Relaxed structures: TiN(001) on Ta2O5(100) (B-type pentoxide structure)

The metal film is strained to fit the substrate, and the learned potential PET-MAD placed it. DFT then relaxed the substrate's upper half and the film's two nearest planes, with the rest of the film rigid.

The substrate's slab alone (80 O and 32 Ta atoms), relaxed in r2SCAN+rVV10:
112
Lattice="-9.6915 0 0 -4.8457 -11.0245 0 0 0 31.0383" pbc="T T F"
O -9.545 -10.595 5.5
O -4.699 -10.595 5.5
O -9.835 -7.839 5.5
O -4.989 -7.839 5.5
O -9.545 -5.083 5.5
O -4.699 -5.083 5.5
O -9.835 -2.327 5.5
O -4.989 -2.327 5.5
O -11.979 -10.855 6.339
O -7.133 -10.855 6.339
Ta -10.769 -9.348 6.302
Ta -5.923 -9.348 6.302
O -12.247 -8.098 6.341
O -7.401 -8.098 6.341
Ta -8.612 -6.591 6.303
Ta -3.766 -6.591 6.303
O -11.979 -5.342 6.339
O -7.133 -5.342 6.339
Ta -10.769 -3.836 6.302
Ta -5.923 -3.836 6.302
O -7.401 -2.585 6.341
O -2.555 -2.585 6.341
Ta -8.612 -1.079 6.303
Ta -3.766 -1.079 6.303
O -10.179 -9.252 8.095
O -5.333 -9.252 8.095
O -9.205 -6.495 8.094
O -4.359 -6.495 8.094
O -10.179 -3.739 8.095
O -5.333 -3.739 8.095
O -9.205 -0.983 8.094
O -4.359 -0.983 8.094
O -12.393 -10.136 9.439
O -7.547 -10.136 9.439
O -11.836 -7.38 9.439
O -6.991 -7.38 9.439
O -7.547 -4.624 9.439
O -2.701 -4.624 9.439
O -6.991 -1.867 9.439
O -2.145 -1.867 9.439
Ta -10.888 -8.908 9.828
Ta -6.042 -8.908 9.828
Ta -8.495 -6.152 9.827
Ta -3.649 -6.152 9.827
Ta -10.888 -3.396 9.828
Ta -6.042 -3.396 9.828
Ta -8.495 -0.639 9.827
Ta -3.649 -0.639 9.827
O -10.042 -10.705 10.637
O -5.196 -10.705 10.637
O -9.341 -7.949 10.637
O -4.495 -7.949 10.637
O -10.042 -5.192 10.637
O -5.196 -5.192 10.637
O -9.341 -2.437 10.637
O -4.495 -2.437 10.637
O -11.767 -9.012 11.749
O -6.92 -9.013 11.746
O -7.617 -6.256 11.748
O -2.77 -6.257 11.748
O -6.92 -3.5 11.75
O -2.075 -3.501 11.746
O -7.617 -0.744 11.75
O -2.771 -0.745 11.745
Ta -10.917 -10.807 12.561
Ta -6.071 -10.81 12.554
Ta -8.465 -8.053 12.555
Ta -3.62 -8.052 12.561
Ta -10.917 -5.297 12.556
Ta -6.072 -5.296 12.559
Ta -8.465 -2.54 12.561
Ta -3.62 -2.541 12.554
O -9.414 -9.581 12.946
O -4.568 -9.581 12.947
O -9.969 -6.825 12.948
O -5.123 -6.825 12.946
O -9.413 -4.069 12.947
O -4.568 -4.069 12.947
O -9.968 -1.313 12.947
O -5.124 -1.312 12.945
O -11.618 -10.465 14.299
O -6.79 -10.47 14.281
O -12.607 -7.7 14.295
O -7.751 -7.72 14.286
O -6.773 -4.967 14.297
O -11.632 -4.944 14.285
O -7.762 -2.205 14.298
O -2.905 -2.191 14.282
O -4.971 -8.873 16.004
O -9.561 -6.115 15.979
O -4.98 -3.36 16.004
O -9.556 -0.603 16.04
O -4.722 -0.606 16.048
Ta -11.037 -10.377 16.093
Ta -6.19 -10.375 16.069
O -9.828 -8.872 16.077
Ta -8.348 -7.617 16.075
Ta -3.501 -7.621 16.091
O -4.718 -6.118 16.118
Ta -11.035 -4.865 16.075
Ta -6.19 -4.861 16.091
O -9.816 -3.361 16.082
Ta -8.348 -2.106 16.092
Ta -3.501 -2.108 16.071
O -12.267 -9.119 16.899
O -7.397 -9.125 16.875
O -11.953 -6.366 16.882
O -7.153 -6.367 16.892
O -7.394 -3.609 16.898
O -2.575 -3.612 16.872
O -7.131 -0.853 16.898
O -2.283 -0.856 16.869

The substrate's slab alone (80 O and 32 Ta atoms), relaxed in r2SCAN+rVV10:
112
Lattice="-9.6915 0 0 -4.8457 -11.0245 0 0 0 31.0383" pbc="T T F"
O -9.545 -10.595 5.5
O -4.699 -10.595 5.5
O -9.835 -7.839 5.5
O -4.989 -7.839 5.5
O -9.545 -5.083 5.5
O -4.699 -5.083 5.5
O -9.835 -2.327 5.5
O -4.989 -2.327 5.5
O -11.979 -10.855 6.339
O -7.133 -10.855 6.339
Ta -10.769 -9.348 6.302
Ta -5.923 -9.348 6.302
O -12.247 -8.098 6.341
O -7.401 -8.098 6.341
Ta -8.612 -6.591 6.303
Ta -3.766 -6.591 6.303
O -11.979 -5.342 6.339
O -7.133 -5.342 6.339
Ta -10.769 -3.836 6.302
Ta -5.923 -3.836 6.302
O -7.401 -2.585 6.341
O -2.555 -2.585 6.341
Ta -8.612 -1.079 6.303
Ta -3.766 -1.079 6.303
O -10.179 -9.252 8.095
O -5.333 -9.252 8.095
O -9.205 -6.495 8.094
O -4.359 -6.495 8.094
O -10.179 -3.739 8.095
O -5.333 -3.739 8.095
O -9.205 -0.983 8.094
O -4.359 -0.983 8.094
O -12.393 -10.136 9.439
O -7.547 -10.136 9.439
O -11.836 -7.38 9.439
O -6.991 -7.38 9.439
O -7.547 -4.624 9.439
O -2.701 -4.624 9.439
O -6.991 -1.867 9.439
O -2.145 -1.867 9.439
Ta -10.888 -8.908 9.828
Ta -6.042 -8.908 9.828
Ta -8.495 -6.152 9.827
Ta -3.649 -6.152 9.827
Ta -10.888 -3.396 9.828
Ta -6.042 -3.396 9.828
Ta -8.495 -0.639 9.827
Ta -3.649 -0.639 9.827
O -10.042 -10.705 10.637
O -5.196 -10.705 10.637
O -9.341 -7.949 10.637
O -4.495 -7.949 10.637
O -10.042 -5.192 10.637
O -5.196 -5.192 10.637
O -9.341 -2.437 10.637
O -4.495 -2.437 10.637
O -11.764 -9.014 11.747
O -6.918 -9.014 11.747
O -7.619 -6.258 11.747
O -2.773 -6.258 11.747
O -6.918 -3.501 11.747
O -2.073 -3.501 11.747
O -7.619 -0.745 11.747
O -2.773 -0.745 11.747
Ta -10.918 -10.809 12.556
Ta -6.072 -10.809 12.556
Ta -8.465 -8.053 12.556
Ta -3.619 -8.053 12.556
Ta -10.918 -5.297 12.556
Ta -6.072 -5.297 12.556
Ta -8.465 -2.541 12.556
Ta -3.619 -2.541 12.556
O -9.414 -9.582 12.945
O -4.568 -9.582 12.945
O -9.969 -6.825 12.945
O -5.123 -6.825 12.945
O -9.414 -4.069 12.945
O -4.568 -4.069 12.945
O -9.969 -1.313 12.945
O -5.123 -1.313 12.945
O -11.628 -10.469 14.289
O -6.782 -10.469 14.289
O -12.601 -7.713 14.289
O -7.755 -7.713 14.289
O -11.628 -4.957 14.289
O -6.782 -4.957 14.289
O -7.755 -2.201 14.289
O -2.909 -2.201 14.289
O -9.824 -8.869 16.042
O -4.978 -8.869 16.042
O -9.556 -6.112 16.042
O -4.71 -6.112 16.042
O -9.824 -3.357 16.042
O -4.978 -3.357 16.042
O -9.556 -0.6 16.042
O -4.71 -0.6 16.042
Ta -11.035 -10.375 16.079
Ta -6.189 -10.375 16.079
Ta -8.346 -7.618 16.079
Ta -3.5 -7.618 16.079
Ta -11.035 -4.862 16.079
Ta -6.19 -4.862 16.079
Ta -8.346 -2.106 16.079
Ta -3.5 -2.106 16.079
O -12.258 -9.128 16.882
O -7.412 -9.128 16.882
O -11.968 -6.372 16.882
O -7.122 -6.372 16.882
O -7.412 -3.615 16.882
O -2.566 -3.615 16.882
O -7.122 -0.86 16.882
O -2.276 -0.86 16.882

The strained film alone (48 N and 48 Ti atoms), relaxed in r2SCAN+rVV10:
96
Lattice="-9.6915 0 0 -4.8457 -11.0245 0 0 0 31.0383" pbc="T T F"
N -10.71 -10.324 19.052
N -7.884 -9.405 19.052
N -5.057 -8.487 19.052
N -11.922 -7.568 19.052
N -9.095 -6.649 19.052
N -6.268 -5.731 19.052
N -3.442 -4.812 19.052
N -10.306 -3.893 19.052
N -7.48 -2.974 19.052
N -4.653 -2.056 19.052
N -1.826 -1.137 19.052
N -8.691 -0.218 19.052
Ti -5.864 -10.324 19.212
Ti -12.729 -9.405 19.212
Ti -9.902 -8.487 19.212
Ti -7.076 -7.568 19.212
Ti -4.249 -6.649 19.212
Ti -11.114 -5.731 19.212
Ti -8.287 -4.812 19.212
Ti -5.461 -3.893 19.212
Ti -2.634 -2.974 19.212
Ti -9.499 -2.056 19.212
Ti -6.672 -1.137 19.212
Ti -3.845 -0.218 19.212
Ti -10.71 -10.324 21.221
N -5.864 -10.324 21.212
N -12.729 -9.405 21.212
Ti -7.883 -9.406 21.221
N -9.902 -8.487 21.212
Ti -5.056 -8.487 21.221
Ti -11.921 -7.568 21.221
N -7.076 -7.568 21.212
Ti -9.095 -6.65 21.221
N -4.249 -6.649 21.212
N -11.114 -5.731 21.212
Ti -6.268 -5.731 21.221
N -8.287 -4.812 21.212
Ti -3.441 -4.812 21.221
Ti -10.306 -3.893 21.221
N -5.46 -3.893 21.212
Ti -7.479 -2.975 21.221
N -2.634 -2.975 21.212
N -9.498 -2.056 21.212
Ti -4.653 -2.056 21.221
N -6.672 -1.137 21.212
Ti -1.826 -1.137 21.221
Ti -8.691 -0.219 21.221
N -3.845 -0.218 21.212
N -10.711 -10.324 23.346
Ti -5.865 -10.324 23.346
Ti -12.73 -9.405 23.346
N -7.884 -9.405 23.346
Ti -9.903 -8.486 23.346
N -5.058 -8.486 23.346
N -11.922 -7.568 23.346
Ti -7.077 -7.568 23.346
N -9.096 -6.649 23.346
Ti -4.25 -6.649 23.346
Ti -11.115 -5.73 23.346
N -6.269 -5.73 23.346
Ti -8.288 -4.812 23.346
N -3.442 -4.812 23.346
N -10.307 -3.893 23.346
Ti -5.461 -3.893 23.346
N -7.48 -2.974 23.346
Ti -2.635 -2.974 23.346
Ti -9.499 -2.056 23.346
N -4.654 -2.056 23.346
Ti -6.673 -1.137 23.346
N -1.827 -1.137 23.346
N -8.692 -0.218 23.346
Ti -3.846 -0.218 23.346
Ti -10.711 -10.324 25.458
N -5.865 -10.324 25.458
N -12.73 -9.405 25.458
Ti -7.884 -9.405 25.458
N -9.903 -8.486 25.458
Ti -5.058 -8.486 25.458
Ti -11.922 -7.568 25.458
N -7.077 -7.568 25.458
Ti -9.096 -6.649 25.458
N -4.25 -6.649 25.458
N -11.115 -5.73 25.458
Ti -6.269 -5.73 25.458
N -8.288 -4.812 25.458
Ti -3.442 -4.812 25.458
Ti -10.307 -3.893 25.458
N -5.461 -3.893 25.458
Ti -7.48 -2.974 25.458
N -2.635 -2.974 25.458
N -9.499 -2.056 25.458
Ti -4.654 -2.056 25.458
N -6.673 -1.137 25.458
Ti -1.827 -1.137 25.458
Ti -8.692 -0.218 25.458
N -3.846 -0.218 25.458
